Relaxed crystal structures

Ca4Rh3H12 (Im-3m), relaxed in r2SCAN:
{"group": "Im-3m", "cell": {"a": 7.26}, "sites": [["Ca", "8c", 0.25, 0.25, 0.25], ["Rh", "6b", 0, 0.5, 0.5], ["H", "12d", 0.25, 0, 0.5], ["H", "12e", 0.2668, 0, 0]]}

Li4RhH4 (I4/m), relaxed in PBEsol:
{"group": "I4/m", "cell": {"a": 6.228, "c": 4.028}, "sites": [["Rh", "2a", 0, 0, 0], ["Li", "8h", 0.2186, 0.3871, 0], ["H", "8h", 0.2649, 0.067, 0]]}

Ra2RhH6 (Fm-3m), relaxed in r2SCAN:
{"group": "Fm-3m", "cell": {"a": 8.264}, "sites": [["Rh", "4a", 0, 0, 0], ["Ra", "8c", 0.25, 0.25, 0.25], ["H", "24e", 0.2064, 0, 0]]}

Ba2RhH6 (I4/mmm), relaxed in r2SCAN:
{"group": "I4/mmm", "cell": {"a": 5.635, "c": 16.287}, "sites": [["Ba", "4c", 0, 0.5, 0], ["Ba", "4d", 0, 0.5, 0.25], ["Rh", "4e", 0, 0, 0.1255], ["H", "2a", 0, 0, 0], ["H", "2b", 0, 0, 0.5], ["H", "4e", 0, 0, 0.2347], ["H", "16m", 0.2111, 0.2111, 0.1238]]}

Ba2RhH6 (I4/mmm), relaxed in r2SCAN:
{"group": "I4/mmm", "cell": {"a": 3.875, "c": 15.902}, "sites": [["Rh", "2a", 0, 0, 0], ["Ba", "4e", 0, 0, 0.3568], ["H", "4c", 0, 0.5, 0], ["H", "4e", 0, 0, 0.1053], ["H", "4d", 0, 0.5, 0.25]]}
